Relaxed structures from a DFT study of an O vacancy near the interface of Al2O3 on Ga-terminated GaAs(001)

They can include metastable forms and reference structures, such as a clean host or a free molecule. Learned potentials proposed many of the starting structures, and made any amorphous part.

A reaction's end (Al56As48Ga56H3O94, charge +1), relaxed in r2SCAN:
257
Lattice="11.3358 0 0 0 11.3358 0 -0.0466 0.1965 31.2178" pbc="T T T"
O 1.766 4.105 0.25
Ga 8.665 8.688 0.172
Ga 8.166 2.732 0.276
Ga 5.791 5.486 0.349
Ga 2.566 8.817 0.253
Ga 0.122 11.252 0.326
Ga 5.269 0.468 0.508
Ga 2.869 2.905 0.994
As 9.814 4.284 1.396
As 1.258 7.143 1.485
As 7.06 7.258 1.491
As 4.099 10.052 1.715
As 9.89 10.052 1.749
As 1.336 1.334 1.915
As 6.966 1.453 1.889
As 4.37 4.434 1.982
Ga 8.458 5.735 2.926
Ga 11.222 2.96 3.003
Ga 5.607 8.6 3.012
Ga 2.692 5.839 3.053
Ga 11.295 8.529 3.06
Ga 8.449 0.035 3.21
Ga 5.705 2.958 3.349
Ga 2.781 11.347 3.303
As 9.847 1.556 4.516
As 1.327 4.344 4.461
As 9.848 7.12 4.452
As 4.163 7.224 4.473
As 6.997 9.951 4.541
As 4.201 1.502 4.622
As 7.137 4.43 4.58
As 1.321 9.921 4.589
Ga 11.259 0.095 5.919
Ga 2.738 2.943 5.945
Ga 11.268 5.746 5.91
Ga 5.592 5.799 5.902
Ga 8.443 8.53 5.916
Ga 5.624 0.071 5.99
Ga 8.478 2.949 5.983
Ga 2.783 8.575 5.982
As 4.19 4.364 7.329
As 9.851 9.993 7.323
As 1.339 1.497 7.36
As 7.042 1.521 7.369
As 9.883 4.349 7.387
As 1.348 7.154 7.361
As 7.008 7.167 7.368
As 4.189 10.002 7.39
Ga 2.765 0.085 8.785
Ga 8.461 0.081 8.751
Ga 5.594 2.936 8.761
Ga 11.269 2.91 8.785
Ga 8.429 5.744 8.779
Ga 2.784 5.763 8.764
Ga 5.611 8.595 8.792
Ga 11.276 8.601 8.766
As 4.194 1.504 10.183
As 9.855 1.48 10.205
As 1.367 4.335 10.154
As 7.012 4.333 10.212
As 4.177 7.193 10.205
As 9.84 7.186 10.175
As 1.357 10.002 10.223
As 7.048 10.022 10.173
Ga 11.292 5.767 11.538
Ga 5.637 0.089 11.582
Ga 11.286 0.097 11.642
Ga 2.75 2.915 11.564
Ga 8.405 2.866 11.616
Ga 5.606 5.792 11.607
Ga 8.437 8.608 11.602
Ga 2.775 8.592 11.668
As 9.891 4.316 12.918
As 4.144 4.35 12.946
As 1.376 1.535 13.048
As 1.325 7.129 13.042
As 6.984 7.257 13.039
As 4.256 10.039 13.036
As 9.877 9.981 13.047
As 6.991 1.461 13.094
Ga 8.483 5.765 14.231
Ga 2.886 0.166 14.421
Ga 5.487 2.952 14.382
Ga 11.27 2.982 14.427
Ga 2.762 5.696 14.43
Ga 11.311 8.595 14.481
Ga 8.435 11.323 14.481
Ga 5.553 8.618 14.582
As 6.989 4.441 15.57
As 9.871 1.491 15.801
As 9.836 7.052 15.807
As 1.589 9.97 15.772
As 4.016 7.169 15.88
As 4.112 1.663 15.978
As 1.348 4.317 15.952
As 7.091 9.965 16.08
Ga 8.226 2.902 16.877
Ga 0.227 0.191 16.962
Ga 5.632 5.808 17.04
Ga 5.832 0.436 17.176
Ga 0.148 5.98 17.302
Ga 8.223 8.032 17.325
Ga 2.367 2.731 17.59
Ga 2.669 8.522 17.613
O 6.98 1.805 17.89
O 6.674 7.169 17.937
O 0.928 7.664 17.911
H 5.03 4.794 18.102
O 1.288 1.246 18.18
O 11.187 10.406 18.424
O 8.679 3.712 18.456
O 4.314 8.405 18.661
O 4.828 11.272 18.679
O 9.453 8.005 18.85
Al 11.131 8.701 18.806
O 11.224 5.099 18.92
O 2.799 3.888 19.023
O 2.34 10.016 19.249
Al 7.545 2.47 19.486
Al 5.835 7.615 19.514
Al 1.119 11.309 19.544
Al 4.085 9.865 19.646
Al 10.007 3.881 19.672
Al 5.231 0.824 20.115
O 6.362 3.805 20.093
Al 4.38 4.005 20.068
Al 1.335 4.74 20.088
O 6.934 0.75 20.321
O 9.119 2.318 20.311
O 0.325 3.154 20.318
O 4.928 6.18 20.273
O 1.856 6.579 20.307
O 7.357 6.926 20.386
O 5.958 9.278 20.491
Al 8.901 7.685 20.557
O -0.003 8.601 20.593
O 4.346 2.236 20.687
Al 7.226 5.223 20.824
O 10.892 11.29 20.762
O 9.03 4.91 20.865
O 1.854 0.895 20.996
Al 3.423 6.571 21.084
O 8.723 9.364 21.094
O 3.623 8.516 21.204
Al 7.348 10.524 21.221
O 4.282 11.027 21.166
Al 9.74 1.138 21.349
O 3.147 4.668 21.297
Al 0.518 7.037 21.421
H 2.751 8.896 21.39
Al 10.399 9.812 21.58
Al 0.891 2.219 21.656
O 0.3 5.245 21.655
Al 3.374 1.203 21.828
O 9.907 7.118 22.026
O 8.585 0.239 22.231
Al 5.019 9.375 22.256
Al 9.982 5.23 22.403
O 6.765 5.244 22.543
O 10.773 1.855 22.614
O 2.176 2.729 22.804
O 6.476 10.368 22.839
O 3.531 6.577 22.933
O 1.042 7.651 23.013
O 5.976 7.925 23.03
Al 2.993 4.443 23.059
O 6.691 2.124 23.264
O 9.021 3.845 23.315
Al 5.377 6.208 23.341
O 10.763 9.676 23.308
O 4.016 0.878 23.444
Al 7.231 3.814 23.52
O 4.644 4.386 23.633
Al 7.675 0.354 23.768
Al 10.632 7.606 23.832
Al 2.594 7.91 23.877
Al 9.845 2.448 24.007
O 10.63 5.811 24.026
Al 7.136 8.855 24.103
O 1.52 0.651 24.282
Al 5.359 1.63 24.287
Al 3.127 10.87 24.41
Al 0.414 10.625 24.46
Al 1.541 2.547 24.627
O 2.037 4.412 24.574
O 8.256 10.181 24.556
O 8.771 7.8 24.668
O 8.779 1.379 24.848
O 1.824 9.593 24.949
O 11.163 3.072 24.959
O 5.309 6.297 25.089
O 6.435 0.498 25.212
O 6.827 4.219 25.169
Al 5.024 4.456 25.431
Al 10.861 4.79 25.407
O 4.685 2.646 25.527
O 2.294 7.138 25.518
Al 9.486 9.38 25.509
O 11.021 8.167 25.562
O 6.116 8.958 25.629
O 10.65 10.753 25.82
O 3.991 11.383 25.918
Al 2.237 5.417 26.059
O 9.385 5.128 26.329
Al 1.32 8.439 26.267
Al 7.804 1.138 26.434
O 2.028 2.289 26.381
Al 5.858 7.338 26.363
Al 5.65 10.528 26.388
Al 8.96 7.088 26.514
Al 3.706 1.714 26.606
Al 7.61 4.561 26.738
O 3.765 4.851 26.653
O 0.613 5.199 26.751
O 7.339 6.505 26.835
O 7.922 2.771 27.042
O 8.875 8.901 27.092
O 4.614 7.233 27.595
Al 10.556 11.083 27.553
O 6.702 11.475 27.612
O 9.094 0.68 27.793
Al 0.863 2.296 27.789
O 6.041 4.523 27.796
O 2.088 9.025 27.756
O 4.82 9.838 27.854
O 0.71 0.55 28.031
O 10.67 3.154 27.999
O 9.958 6.912 27.994
Al 10.396 5.163 28.112
O 4.347 1.654 28.223
Al 4.494 5.538 28.272
Al 9.013 2.638 28.435
Al 3.741 8.53 28.401
O 11.013 9.686 28.503
O 8.609 4.51 28.732
Al 9.657 8.542 28.776
Al 4.808 11.294 28.807
Al 1.422 10.348 28.94
O 1.869 2.846 29.123
O 2.974 5.429 29.06
Al 7.688 11.441 29.23
Al 6.933 4.843 29.299
O 3.013 11.29 29.321
Al 3.136 1.721 29.548
O 0.08 5.33 29.598
O 5.646 5.997 29.747
O 8.428 9.829 29.711
Al 1.706 4.587 29.794
O 8.28 1.834 29.878
O 3.506 8.492 30.077
O 6.008 11.435 30.095
H 10.769 0.947 30.4
O 9.782 7.716 30.473
O 1.158 10.129 30.717
O 6.909 4.215 30.934
O 3.953 1.977 31.062
Ga 10.852 6.253 31.157

A reaction's end (Al56As48Ga56H3O94, charge +1), relaxed in r2SCAN:
257
Lattice="11.3358 0 0 0 11.3358 0 -0.0466 0.1965 31.2178" pbc="T T T"
O 1.832 4.153 0.222
Ga 8.674 8.689 0.168
Ga 8.174 2.731 0.274
Ga 2.549 8.827 0.251
Ga 0.117 11.273 0.322
Ga 5.789 5.474 0.359
Ga 5.278 0.469 0.509
Ga 2.881 2.921 0.993
As 9.818 4.284 1.398
As 1.257 7.148 1.487
As 7.062 7.258 1.481
As 4.101 10.051 1.704
As 9.893 10.06 1.743
As 1.339 1.354 1.904
As 6.973 1.455 1.889
As 4.377 4.436 2.003
Ga 8.458 5.737 2.928
Ga 11.222 2.963 3.013
Ga 5.608 8.6 3.008
Ga 2.693 5.847 3.06
Ga 11.293 8.536 3.062
Ga 8.451 0.035 3.212
Ga 2.779 11.354 3.291
Ga 5.713 2.954 3.361
As 9.846 1.558 4.517
As 1.325 4.35 4.463
As 9.846 7.125 4.45
As 4.163 7.231 4.475
As 6.994 9.952 4.538
As 4.199 1.5 4.621
As 7.14 4.434 4.584
As 1.321 9.93 4.584
Ga 11.259 0.098 5.922
Ga 2.736 2.945 5.947
Ga 5.59 5.803 5.905
Ga 11.264 5.752 5.914
Ga 8.439 8.532 5.918
Ga 5.621 0.071 5.993
Ga 8.478 2.951 5.988
Ga 2.78 8.584 5.983
As 4.186 4.367 7.328
As 9.847 9.996 7.321
As 1.335 1.501 7.36
As 7.037 1.523 7.368
As 9.881 4.354 7.389
As 1.345 7.161 7.359
As 7.004 7.171 7.369
As 4.185 10.006 7.392
Ga 2.76 0.09 8.79
Ga 8.455 0.083 8.753
Ga 5.59 2.939 8.764
Ga 11.265 2.913 8.79
Ga 8.424 5.747 8.783
Ga 2.779 5.767 8.766
Ga 5.605 8.597 8.797
Ga 11.271 8.605 8.768
As 4.187 1.511 10.184
As 9.849 1.483 10.205
As 1.361 4.341 10.155
As 7.005 4.336 10.213
As 4.17 7.194 10.207
As 9.834 7.191 10.176
As 1.35 10.007 10.224
As 7.041 10.026 10.174
Ga 11.285 5.772 11.541
Ga 5.628 0.093 11.584
Ga 11.278 0.098 11.646
Ga 2.743 2.923 11.57
Ga 8.397 2.868 11.619
Ga 5.597 5.792 11.613
Ga 8.428 8.61 11.605
Ga 2.766 8.595 11.672
As 9.882 4.32 12.916
As 1.367 1.54 13.048
As 4.135 4.356 12.956
As 1.315 7.134 13.045
As 6.974 7.258 13.04
As 4.245 10.044 13.036
As 9.866 9.982 13.047
As 6.98 1.467 13.095
Ga 8.472 5.764 14.233
Ga 2.872 0.169 14.426
Ga 5.474 2.951 14.393
Ga 11.262 2.989 14.427
Ga 2.754 5.709 14.441
Ga 11.297 8.596 14.488
Ga 8.423 11.327 14.479
Ga 5.54 8.623 14.581
As 6.974 4.446 15.573
As 9.856 1.499 15.791
As 9.822 7.047 15.81
As 1.575 9.974 15.773
As 4.001 7.193 15.892
As 4.103 1.654 15.987
As 1.343 4.318 15.952
As 7.076 9.969 16.074
Ga 8.202 2.894 16.876
Ga 0.21 0.202 16.953
Ga 5.615 5.821 17.039
Ga 5.792 0.401 17.208
Ga 0.145 5.976 17.308
Ga 8.197 8.039 17.313
Ga 2.371 2.737 17.594
Ga 2.65 8.548 17.648
O 6.96 1.795 17.892
O 6.648 7.184 17.938
O 0.905 7.672 17.897
H 5.028 4.81 18.1
O 1.276 1.252 18.177
O 8.691 3.7 18.445
O 11.145 10.419 18.409
O 4.266 8.368 18.741
O 4.781 11.207 18.691
O 9.42 8.014 18.832
Al 11.099 8.71 18.775
O 11.247 5.098 18.928
O 2.815 3.902 19.01
O 2.277 9.992 19.224
Al 7.545 2.462 19.486
Al 5.826 7.613 19.526
Al 1.102 11.315 19.532
Al 10.027 3.875 19.658
Al 3.948 9.779 19.799
Al 5.225 0.798 20.08
O 6.377 3.803 20.091
Al 4.375 4.062 20.089
Al 1.39 4.744 20.11
O 6.934 0.759 20.31
O 9.136 2.309 20.296
O 0.344 3.152 20.324
O 4.912 6.126 20.303
O 1.877 6.603 20.299
O 7.351 6.91 20.383
Al 8.887 7.696 20.548
O 6.087 9.288 20.472
O 11.29 8.573 20.561
O 4.363 2.241 20.67
Al 7.238 5.208 20.816
O 10.916 11.293 20.751
O 9.036 4.888 20.854
O 1.878 0.887 20.996
Al 3.442 6.775 21.071
O 8.752 9.376 21.088
Al 7.387 10.54 21.188
O 4.314 11.035 21.188
Al 9.766 1.143 21.338
O 3.077 4.651 21.3
O 3.752 8.549 21.298
Al 0.513 7.034 21.366
Al 10.421 9.808 21.55
O 0.293 5.256 21.638
Al 0.916 2.212 21.65
Al 3.412 1.202 21.803
O 9.857 7.102 22.031
Al 5.157 9.301 22.131
O 8.604 0.256 22.221
Al 9.982 5.218 22.381
O 6.781 5.231 22.542
O 10.805 1.831 22.618
O 2.163 2.712 22.838
O 6.529 10.343 22.83
Al 2.971 4.427 23.045
O 3.515 6.607 22.957
O 0.952 7.596 22.994
O 6.017 7.904 23.041
O 6.712 2.12 23.259
O 9.04 3.818 23.303
Al 5.385 6.197 23.322
O 10.772 9.683 23.273
O 4.018 0.906 23.449
Al 7.257 3.807 23.51
O 4.629 4.397 23.61
H 4.032 9.698 23.637
Al 7.696 0.342 23.755
Al 10.567 7.564 23.802
Al 2.437 7.721 23.868
Al 9.863 2.424 23.995
O 10.609 5.779 24.026
Al 7.152 8.872 24.095
O 1.551 0.612 24.326
Al 5.384 1.637 24.278
Al 0.457 10.566 24.409
Al 3.148 10.975 24.452
Al 1.544 2.554 24.636
O 2.032 4.414 24.583
O 8.285 10.181 24.571
O 8.793 7.795 24.674
O 8.795 1.364 24.845
O 1.949 9.487 24.75
O 11.164 3.049 24.972
O 5.308 6.297 25.074
O 6.443 0.488 25.202
O 6.833 4.22 25.156
Al 5.029 4.46 25.401
Al 10.845 4.768 25.409
O 4.707 2.65 25.515
O 2.268 7.084 25.537
O 11.064 8.19 25.507
Al 9.526 9.376 25.502
O 6.115 8.965 25.617
O 10.738 10.72 25.809
O 4.002 11.403 25.953
Al 2.228 5.365 26.107
Al 1.344 8.446 26.224
O 9.374 5.123 26.333
Al 5.86 7.339 26.342
Al 7.827 1.13 26.423
O 2.046 2.301 26.386
Al 5.677 10.533 26.395
Al 8.952 7.084 26.52
Al 3.733 1.754 26.624
O 3.785 4.827 26.639
Al 7.605 4.553 26.733
O 0.593 5.162 26.762
O 7.333 6.512 26.833
O 7.926 2.764 27.034
O 8.908 8.902 27.083
Al 10.585 11.078 27.539
O 4.615 7.24 27.575
O 6.723 11.478 27.608
O 2.114 9.085 27.673
O 9.121 0.672 27.768
Al 0.868 2.302 27.792
O 6.044 4.525 27.789
O 4.842 9.845 27.857
O 0.727 0.557 28.033
O 10.67 3.147 28.008
O 9.968 6.91 27.985
Al 10.39 5.155 28.115
O 4.371 1.676 28.237
Al 4.487 5.543 28.253
Al 9.013 2.632 28.429
Al 3.74 8.543 28.368
O 11.041 9.682 28.497
O 8.602 4.505 28.732
Al 9.68 8.543 28.774
Al 4.817 11.304 28.809
O 2.912 5.48 28.95
Al 1.442 10.359 28.937
O 1.883 2.86 29.118
Al 7.698 11.436 29.23
Al 6.921 4.834 29.298
O 3.027 11.303 29.313
Al 3.147 1.733 29.554
O 0.068 5.322 29.604
O 5.604 5.965 29.75
O 8.443 9.828 29.701
Al 1.709 4.611 29.767
O 8.284 1.825 29.869
O 3.423 8.508 30.026
O 6.019 11.432 30.094
H 10.761 0.967 30.395
O 9.793 7.718 30.468
O 1.161 10.158 30.713
O 6.912 4.213 30.934
O 3.965 1.984 31.066
Ga 10.855 6.252 31.164

A reaction's end (Al56As48Ga56H3O94, charge +1), relaxed in r2SCAN:
257
Lattice="11.3358 0 0 0 11.3358 0 -0.0466 0.1965 31.2178" pbc="T T T"
Ga 8.665 8.689 0.169
Ga 2.563 8.815 0.25
Ga 8.163 2.734 0.267
O 1.752 4.097 0.258
Ga 5.794 5.479 0.33
Ga 0.12 11.252 0.325
Ga 5.273 0.466 0.514
Ga 2.863 2.903 1.004
As 9.809 4.283 1.389
As 1.258 7.142 1.483
As 7.058 7.253 1.479
As 4.099 10.046 1.711
As 9.888 10.052 1.746
As 1.332 1.329 1.918
As 6.97 1.456 1.887
As 4.372 4.436 1.972
Ga 8.452 5.732 2.923
Ga 11.215 2.956 3.002
Ga 5.604 8.592 3.008
Ga 2.692 5.837 3.051
Ga 11.291 8.526 3.059
Ga 8.446 0.033 3.211
Ga 5.701 2.957 3.346
Ga 2.778 11.339 3.302
As 9.843 7.116 4.448
As 9.842 1.554 4.516
As 1.322 4.34 4.455
As 4.159 7.22 4.472
As 6.992 9.946 4.536
As 4.197 1.498 4.617
As 7.132 4.427 4.578
As 1.316 9.917 4.588
Ga 11.254 0.09 5.92
Ga 2.731 2.937 5.943
Ga 11.261 5.741 5.908
Ga 5.586 5.794 5.903
Ga 8.437 8.525 5.915
Ga 5.617 0.065 5.989
Ga 8.47 2.944 5.983
Ga 2.777 8.569 5.983
As 4.182 4.358 7.326
As 9.843 9.988 7.321
As 1.331 1.492 7.358
As 7.033 1.515 7.367
As 9.876 4.344 7.385
As 1.34 7.148 7.358
As 7.001 7.162 7.367
As 4.182 9.997 7.388
Ga 2.756 0.078 8.786
Ga 8.451 0.074 8.751
Ga 5.584 2.929 8.761
Ga 11.26 2.904 8.787
Ga 8.42 5.737 8.779
Ga 2.774 5.756 8.764
Ga 5.601 8.588 8.794
Ga 11.267 8.594 8.765
As 4.182 1.498 10.181
As 9.844 1.474 10.204
As 1.357 4.329 10.154
As 7.001 4.326 10.21
As 4.166 7.185 10.204
As 9.83 7.18 10.174
As 1.346 9.996 10.223
As 7.037 10.015 10.173
Ga 11.281 5.761 11.539
Ga 5.624 0.083 11.584
Ga 11.272 0.087 11.644
Ga 2.739 2.907 11.565
Ga 8.391 2.858 11.617
Ga 5.593 5.782 11.609
Ga 8.424 8.597 11.602
Ga 2.763 8.584 11.67
As 4.134 4.337 12.949
As 9.875 4.311 12.914
As 1.361 1.529 13.046
As 1.313 7.122 13.043
As 6.972 7.245 13.039
As 4.243 10.031 13.036
As 9.858 9.972 13.046
As 6.975 1.456 13.097
Ga 8.467 5.751 14.237
Ga 2.87 0.159 14.421
Ga 5.472 2.942 14.398
Ga 11.252 2.977 14.423
Ga 2.748 5.683 14.429
Ga 11.291 8.585 14.482
Ga 8.414 11.312 14.482
Ga 5.545 8.612 14.58
As 6.975 4.433 15.585
As 9.848 1.485 15.788
As 9.816 7.041 15.81
As 1.567 9.966 15.764
As 1.331 4.309 15.946
As 4.018 7.152 15.873
As 4.097 1.644 15.986
As 7.072 9.955 16.088
Ga 8.199 2.874 16.887
Ga 0.2 0.189 16.952
Ga 5.628 5.808 17.065
Ga 5.784 0.393 17.212
Ga 0.135 5.971 17.302
Ga 8.207 8.027 17.333
Ga 2.355 2.727 17.582
Ga 2.663 8.496 17.572
O 6.953 1.781 17.909
O 0.912 7.663 17.883
O 6.667 7.162 17.975
H 5.021 4.774 18.098
O 1.252 1.256 18.171
O 11.119 10.424 18.411
O 8.687 3.681 18.456
O 4.284 8.394 18.667
O 4.762 11.208 18.698
O 9.445 8.003 18.844
Al 11.129 8.713 18.781
O 11.238 5.095 18.923
O 2.802 3.883 19.001
O 2.241 10.005 19.21
Al 7.535 2.455 19.502
Al 5.824 7.645 19.546
Al 1.081 11.326 19.533
Al 10.012 3.887 19.673
Al 3.907 9.777 19.725
Al 5.216 0.785 20.092
O 6.375 3.802 20.093
Al 4.378 4.032 20.061
Al 1.38 4.749 20.095
O 6.921 0.743 20.333
O 9.108 2.334 20.346
O 0.322 3.169 20.338
O 4.949 6.125 20.265
O 1.9 6.589 20.274
O 7.348 6.955 20.447
O 6.074 9.31 20.5
Al 8.916 7.693 20.558
O -0.006 8.594 20.565
O 4.359 2.226 20.671
Al 7.215 5.232 20.808
O 10.897 11.305 20.761
O 9.033 4.94 20.854
O 1.863 0.903 20.986
Al 3.471 6.728 21.047
O 8.768 9.375 21.103
O 3.759 8.512 21.204
Al 7.38 10.511 21.209
O 4.276 11.025 21.192
O 3.119 4.646 21.277
Al 9.74 1.143 21.36
Al 0.583 7.068 21.384
O 0.323 5.284 21.644
Al 10.441 9.807 21.563
Al 0.896 2.217 21.653
Al 3.376 1.24 21.829
O 9.907 7.141 22.036
Al 4.975 9.484 22.1
O 8.575 0.252 22.239
Al 10.006 5.268 22.38
O 6.745 5.214 22.54
O 10.789 1.839 22.628
O 2.181 2.725 22.808
O 3.546 6.531 22.919
O 6.519 10.274 22.865
Al 2.964 4.466 23.03
O 1.053 7.667 22.995
O 5.907 7.879 23.181
O 6.704 2.121 23.266
O 9.05 3.862 23.298
O 10.779 9.701 23.299
O 4.032 0.88 23.448
Al 5.322 6.023 23.353
Al 7.272 3.8 23.515
O 4.607 4.326 23.67
Al 7.694 0.399 23.776
Al 10.66 7.625 23.796
Al 2.621 7.931 23.803
H 5.177 8.192 23.797
Al 9.871 2.471 24.004
O 10.636 5.834 24.02
Al 7.235 8.937 24.143
O 1.547 0.674 24.292
Al 5.365 1.651 24.293
Al 0.433 10.656 24.437
Al 3.142 10.895 24.432
Al 1.555 2.565 24.628
O 2.021 4.431 24.558
O 8.771 7.858 24.642
O 8.306 10.263 24.622
O 8.787 1.429 24.849
O 1.842 9.612 24.896
O 11.178 3.088 24.965
O 5.298 6.27 25.095
O 6.438 0.505 25.204
O 6.841 4.221 25.154
Al 10.883 4.812 25.394
Al 5.037 4.429 25.496
O 2.313 7.156 25.471
O 11.035 8.18 25.541
Al 9.541 9.404 25.518
O 4.714 2.634 25.571
O 6.137 8.96 25.619
O 10.702 10.771 25.825
O 3.999 11.387 25.938
Al 2.239 5.444 26.029
Al 1.348 8.457 26.219
O 9.402 5.144 26.313
Al 7.823 1.142 26.43
O 2.041 2.303 26.384
Al 5.87 7.327 26.356
Al 5.667 10.54 26.393
Al 8.981 7.105 26.509
Al 3.709 1.712 26.629
Al 7.638 4.57 26.722
O 3.739 4.852 26.666
O 0.624 5.228 26.743
O 7.359 6.516 26.811
O 7.923 2.777 27.039
O 8.901 8.909 27.084
O 4.615 7.241 27.578
Al 10.582 11.104 27.556
O 6.73 11.475 27.603
O 6.032 4.543 27.747
O 2.097 9.045 27.718
O 9.12 0.699 27.781
Al 0.875 2.313 27.79
O 4.838 9.842 27.855
O 0.732 0.568 28.041
O 10.68 3.171 27.995
O 9.97 6.922 27.991
Al 10.414 5.176 28.102
O 4.354 1.651 28.242
Al 4.482 5.552 28.271
Al 9.022 2.643 28.425
Al 3.739 8.54 28.381
O 11.024 9.701 28.504
O 8.603 4.521 28.704
Al 9.671 8.553 28.776
Al 4.801 11.287 28.825
Al 1.43 10.347 28.941
O 1.882 2.858 29.125
O 2.985 5.445 29.094
Al 7.693 11.445 29.23
Al 6.925 4.835 29.269
O 3.015 11.287 29.329
Al 3.135 1.721 29.561
O 0.085 5.336 29.596
O 5.652 5.997 29.724
O 8.436 9.834 29.704
Al 1.71 4.595 29.806
O 8.286 1.837 29.868
O 3.484 8.507 30.051
O 6.015 11.434 30.096
H 10.772 0.95 30.397
O 9.788 7.722 30.469
O 1.158 10.13 30.717
O 6.898 4.201 30.902
O 3.952 1.972 31.072
Ga 10.852 6.256 31.157
